Relaxed crystal structures

Na4PbO4 (Cmcm), relaxed in r2SCAN:
{"group": "Cmcm", "cell": {"a": 9.245, "b": 8.609, "c": 7.037}, "sites": [["Pb", "4c", 0, 0.3399, 0.25], ["O", "8f", 0, 0.2053, 0.0027], ["O", "8g", 0.1978, 0.4532, 0.25], ["Na", "8e", 0.1588, 0, 0], ["Na", "8g", 0.349, 0.2201, 0.25]]}

K4PbO4 (P-1), relaxed in r2SCAN:
{"group": "P-1", "cell": {"a": 6.586, "b": 6.579, "c": 9.885, "alpha": 71.59, "beta": 79.63, "gamma": 67.56}, "sites": [["K", "2i", 0.2457, 0.0881, 0.1751], ["K", "2i", 0.2274, 0.9864, 0.5622], ["K", "2i", 0.2717, 0.5436, 0.3892], ["K", "2i", 0.2554, 0.7406, 0.9777], ["Pb", "2i", 0.2178, 0.347, 0.7552], ["O", "2i", 0.0235, 0.1418, 0.8059], ["O", "2i", 0.0224, 0.6687, 0.639], ["O", "2i", 0.3676, 0.3415, 0.924], ["O", "2i", 0.4746, 0.2021, 0.6177]]}

K4PbO3(O2) (P-1), relaxed in r2SCAN:
{"group": "P-1", "cell": {"a": 6.901, "b": 6.581, "c": 10.341, "alpha": 68.64, "beta": 73.58, "gamma": 66.4}, "sites": [["K", "2i", 0.2896, 0.0755, 0.1691], ["K", "2i", 0.2207, 0.9707, 0.5606], ["K", "2i", 0.31, 0.5443, 0.3645], ["K", "2i", 0.2215, 0.7336, 0.9715], ["Pb", "2i", 0.1724, 0.3527, 0.7264], ["O", "2i", 0, 0.1285, 0.7926], ["O", "2i", -0.0096, 0.6797, 0.6244], ["O", "2i", 0.4615, 0.3296, 0.91], ["O", "2i", 0.2337, 0.3667, 0.9185], ["O", "2i", 0.4608, 0.2105, 0.6115]]}

K8Pb2O7(O2) (P1), relaxed in r2SCAN:
{"group": "P1", "cell": {"a": 6.729, "b": 6.594, "c": 10.072, "alpha": 70.05, "beta": 76.08, "gamma": 66.81}, "sites": [["K", "1a", 0.275, 0.078, 0.174], ["K", "1a", 0.2063, 0.9826, 0.5541], ["K", "1a", 0.2815, 0.5462, 0.3646], ["K", "1a", 0.2621, 0.74, 0.9728], ["K", "1a", 0.7304, 0.9222, 0.8343], ["K", "1a", 0.7621, 0.0194, 0.4315], ["K", "1a", 0.6937, 0.4596, 0.6187], ["K", "1a", 0.79, 0.2695, 0.0287], ["Pb", "1a", 0.1744, 0.3565, 0.7287], ["Pb", "1a", 0.7853, 0.6522, 0.248], ["O", "1a", 0.0064, 0.1299, 0.7933], ["O", "1a", 0.989, 0.6797, 0.6228], ["O", "1a", 0.4519, 0.3266, 0.928], ["O", "1a", 0.2148, 0.3914, 0.927], ["O", "1a", 0.4614, 0.2062, 0.616], ["O", "1a", 0.9808, 0.8563, 0.1922], ["O", "1a", 0.9796, 0.3284, 0.3571], ["O", "1a", 0.6122, 0.6637, 0.0979], ["O", "1a", 0.5261, 0.7937, 0.3897]]}

K8Pb2O7(O2) (P1), relaxed in r2SCAN:
{"group": "P1", "cell": {"a": 6.617, "b": 6.718, "c": 9.725, "alpha": 74.26, "beta": 80.3, "gamma": 69.26}, "sites": [["K", "1a", 0.2457, 0.0881, 0.1751], ["K", "1a", 0.2048, 1.0339, 0.5435], ["K", "1a", 0.243, 0.5842, 0.3889], ["K", "1a", 0.2451, 0.7429, 0.9618], ["K", "1a", 0.7486, 0.9476, 0.8188], ["K", "1a", 0.738, 0.0718, 0.4127], ["K", "1a", 0.716, 0.498, 0.5994], ["K", "1a", 0.755, 0.2847, 0.0268], ["Pb", "1a", 0.2416, 0.3346, 0.7719], ["Pb", "1a", 0.768, 0.6821, 0.2308], ["O", "1a", 0.0067, 0.1919, 0.7936], ["O", "1a", 0.1139, 0.6904, 0.7131], ["O", "1a", 0.9633, 0.7622, 0.5996], ["O", "1a", 0.396, 0.3153, 0.9426], ["O", "1a", 0.4597, 0.2436, 0.6042], ["O", "1a", 0.9669, 0.8786, 0.1806], ["O", "1a", 0.9552, 0.3715, 0.3388], ["O", "1a", 0.6151, 0.6897, 0.0594], ["O", "1a", 0.5172, 0.8191, 0.3751]]}

K8Pb2O7(O2) (P1), relaxed in r2SCAN:
{"group": "P1", "cell": {"a": 6.67, "b": 6.558, "c": 10.338, "alpha": 69.06, "beta": 83.78, "gamma": 69.41}, "sites": [["K", "1a", 0.2457, 0.0881, 0.1751], ["K", "1a", 0.3179, 0.9198, 0.5407], ["K", "1a", 0.3248, 0.488, 0.3879], ["K", "1a", 0.3177, 0.7301, 0.9797], ["K", "1a", 0.8647, 0.8074, 0.8136], ["K", "1a", 0.8449, 0.9563, 0.4105], ["K", "1a", 0.7957, 0.3955, 0.5815], ["K", "1a", 0.75, 0.2042, 0.0117], ["Pb", "1a", 0.2307, 0.3069, 0.7714], ["Pb", "1a", 0.8362, 0.6067, 0.2312], ["O", "1a", 1.0162, 0.13, 0.8176], ["O", "1a", 0.1148, 0.6074, 0.6045], ["O", "1a", 0.3393, 0.3561, 0.9318], ["O", "1a", 0.4781, 0.0277, 0.7161], ["O", "1a", 0.5952, 0.1017, 0.5889], ["O", "1a", 1.031, 0.8123, 0.187], ["O", "1a", 1.0295, 0.2831, 0.3639], ["O", "1a", 0.7213, 0.5802, 0.0631], ["O", "1a", 0.5839, 0.7538, 0.3475]]}
